Relaxed point defects in YBr2F (P63/mmc)

Each is one defect in a periodic cell, named by the atoms that it adds and removes. Nearby atoms may have rearranged, and its site needn't be the most stable one. Unless it was free, the lattice is the bulk crystal's, which may come from another functional.

Se in place of one Br atom (Br27F14SeY14, charge +1), relaxed in r2SCAN+rVV10:
56
Lattice="7.9069 6.8476 0 -1.9767 10.2714 0 0 0 13.9911" pbc="T T T"
Br 0.05 4.527 1.573
Br 4.13 4.571 1.587
Br 6.029 8.026 1.597
Br 2.12 8.09 1.566
Br 0.077 11.468 1.609
Br 5.917 14.908 1.612
Br 4.023 11.357 1.652
F 2.027 5.698 3.386
Y 3.959 6.826 3.369
Y 2.042 3.41 3.523
Y 0.078 6.872 3.462
F 0.125 9.138 3.464
Y -1.813 10.28 3.484
Y 6.038 10.369 3.505
F 2.071 12.588 3.532
F 5.996 12.621 3.482
F -0.002 2.251 3.647
Y 2.118 10.288 3.573
Y 4.024 13.775 3.589
F 6.002 5.993 3.763
F 4.267 9.014 3.781
Br 3.977 4.63 5.408
Br 0.094 4.655 5.394
Br 2.061 7.951 5.389
Br 0.132 11.399 5.423
Br 6.035 14.874 5.425
Br 4.051 11.466 5.455
Br 6.317 8.237 6.261
Se -0.264 2.096 8.092
Br 5.784 5.59 8.531
Br 1.961 5.657 8.538
Br -0.059 9.066 8.475
Br 3.769 9.11 8.518
Br 5.834 12.533 8.482
Br 1.897 12.592 8.547
F -0.225 11.504 10.241
F -0.049 4.385 10.257
Y 7.777 6.791 10.339
Y 5.806 10.218 10.339
Y -0.086 6.781 10.382
F 5.807 7.944 10.401
Y 1.837 10.254 10.407
F 3.85 11.388 10.434
F 5.861 14.786 10.415
Y 3.853 6.834 10.489
F 1.867 7.945 10.46
Y 3.891 13.656 10.474
Y 1.972 3.445 10.571
F 3.898 4.554 10.568
Br -0.125 2.238 12.301
Br 3.858 9.118 12.348
Br -0.104 9.184 12.305
Br 5.917 12.475 12.323
Br 1.82 5.688 12.413
Br 5.899 5.687 12.385
Br 1.867 12.459 12.405

Se in place of one Br atom (Br27F14SeY14, charge +3), loosely relaxed in r2SCAN+rVV10:
56
Lattice="7.9069 6.8476 0 -1.9767 10.2714 0 0 0 13.9911" pbc="T T T"
Br -0.084 11.447 1.538
Br 3.939 11.423 1.543
Br -0.035 4.562 1.554
Br 3.928 4.645 1.599
Br 1.981 7.964 1.556
Br 5.899 7.981 1.596
Br 5.792 14.851 1.592
Y 5.837 10.308 3.324
Y 1.966 3.362 3.433
Y -0.064 6.934 3.403
F -0.022 9.166 3.404
F 1.952 12.576 3.401
Y 0.01 0.039 3.467
Y 3.803 6.801 3.497
Y 1.969 10.284 3.47
F -0.118 2.355 3.624
F 1.77 5.621 3.627
F 3.99 9.067 3.609
F 5.988 12.524 3.607
Y 3.92 13.762 3.566
F 5.874 5.893 3.697
Br 3.822 11.476 5.345
Br 3.889 4.556 5.431
Br 1.892 7.981 5.403
Br 0.009 11.407 5.385
Br 5.946 14.871 5.411
Br 0.15 4.423 5.867
Br 6.113 7.962 5.858
Se 6.332 10.074 7.154
Br 4.047 9.126 8.503
Br 5.999 12.489 8.513
Br 2.151 5.635 8.631
Br 6.02 5.597 8.649
Br 0.051 9.083 8.575
Br 2.06 12.573 8.649
F -0.196 11.523 10.248
F 0.081 4.258 10.259
F 6.232 8.072 10.27
Y 0.158 6.782 10.437
F 2.122 7.993 10.422
Y 4.098 6.821 10.497
Y 1.985 10.276 10.451
F 6.032 14.684 10.51
Y -1.895 10.108 10.602
F 4.027 11.364 10.557
Y 4.011 13.64 10.613
Y 2.122 3.43 10.668
F 4.071 4.546 10.672
Y 5.976 10.247 10.746
Br 1.974 5.721 12.427
Br 4.049 9.007 12.432
Br 0.136 9.129 12.386
Br 0.081 2.236 12.514
Br 6.041 5.739 12.474
Br 1.99 12.407 12.477
Br 6.117 12.512 12.452

Se in place of one Br atom (Br27F14SeY14, atomic moments summing to 0.6 μB), loosely relaxed in r2SCAN+rVV10:
56
Lattice="7.9069 6.8476 0 -1.9767 10.2714 0 0 0 13.9911" pbc="T T T"
Br -0.007 4.567 1.576
Br 3.95 4.562 1.574
Br 1.973 7.99 1.574
Br 5.925 7.99 1.574
Br -0.001 11.408 1.576
Br 3.954 11.412 1.572
Br 5.928 14.833 1.571
F -0.002 2.28 3.5
Y 1.976 3.422 3.493
F 1.974 5.705 3.501
F 5.928 5.703 3.495
Y -0.001 6.847 3.494
Y 3.951 6.845 3.487
Y 7.906 6.846 3.491
F -0.002 9.128 3.501
F 3.948 9.131 3.498
Y 1.975 10.272 3.493
Y 5.929 10.269 3.493
F 1.977 12.553 3.501
F 5.928 12.552 3.503
Y 3.953 13.694 3.492
Br -0.006 4.567 5.425
Br 3.951 4.564 5.427
Br 1.974 7.987 5.43
Br 5.91 7.978 5.406
Br 0 11.409 5.424
Br 3.951 11.412 5.432
Br 5.924 14.837 5.43
Se -0.178 2.206 8.452
Br 1.974 5.659 8.566
Br 5.935 5.724 8.561
Br 0.033 9.13 8.567
Br 3.955 9.126 8.559
Br 1.946 12.577 8.566
Br 5.943 12.584 8.562
Y 0.027 0.025 10.499
F 0.028 4.554 10.483
F 3.973 4.575 10.511
Y 0.01 6.853 10.479
Y 3.97 6.851 10.501
F 1.994 7.978 10.475
F 5.937 7.994 10.507
Y 1.991 10.274 10.48
Y 5.953 10.283 10.479
F 0.013 11.443 10.495
F 3.956 11.429 10.464
Y 3.975 13.71 10.49
F 5.948 14.853 10.485
Y 2.001 3.436 10.579
Br 0.014 2.292 12.444
Br 1.983 5.719 12.436
Br 5.951 5.709 12.426
Br 0.035 9.133 12.409
Br 3.952 9.149 12.413
Br 2.011 12.553 12.432
Br 5.949 12.573 12.41

Se in place of one Br atom (Br27F14SeY14, charge +2, atomic moments summing to 0.7 μB), relaxed in r2SCAN+rVV10:
56
Lattice="7.9069 6.8476 0 -1.9767 10.2714 0 0 0 13.9911" pbc="T T T"
Br 0.001 4.552 1.582
Br 3.942 4.551 1.553
Br 2.009 8.025 1.578
Br 5.918 7.953 1.593
Br -0.068 11.411 1.598
Br 3.905 11.413 1.562
Br 5.919 14.78 1.577
Y 5.879 10.283 3.324
Y 1.978 3.387 3.463
F 1.936 5.684 3.47
F 5.924 5.704 3.486
Y 3.904 6.8 3.451
Y -0.007 6.881 3.456
F -0.003 9.135 3.481
Y -1.968 10.246 3.486
Y 1.977 10.263 3.531
F 1.945 12.545 3.459
Y 3.946 13.688 3.518
F -0.092 2.303 3.626
F 4.024 9.091 3.631
F 5.976 12.486 3.608
Br 3.949 4.564 5.41
Br 1.958 7.977 5.419
Br -0.049 11.415 5.443
Br 5.947 14.81 5.418
Br 3.778 11.501 5.475
Br 0.355 4.801 5.709
Br 5.846 7.5 5.737
Se 6.507 9.883 6.16
Br 0 9.114 8.623
Br 4.003 9.161 8.631
Br 6.02 5.641 8.713
Br 2.102 5.676 8.671
Br 5.964 12.546 8.671
Br 2.031 12.607 8.671
F 0.065 4.138 10.203
F 6.266 8.137 10.263
F -0.227 11.562 10.268
Y 0.08 6.829 10.476
Y 4.041 6.874 10.506
F 2.039 7.997 10.514
Y 1.98 10.282 10.47
F 3.968 11.417 10.626
Y 4.008 13.684 10.628
Y 2.107 3.45 10.7
F 4.047 4.588 10.683
Y -1.917 10.181 10.708
Y 5.918 10.296 10.676
F 6.003 14.783 10.657
Br 1.914 5.722 12.45
Br 5.965 5.801 12.521
Br 4.045 9.034 12.452
Br 0.132 9.199 12.46
Br 1.963 12.451 12.51
Br 6.11 12.506 12.48
Br 0.05 2.272 12.563
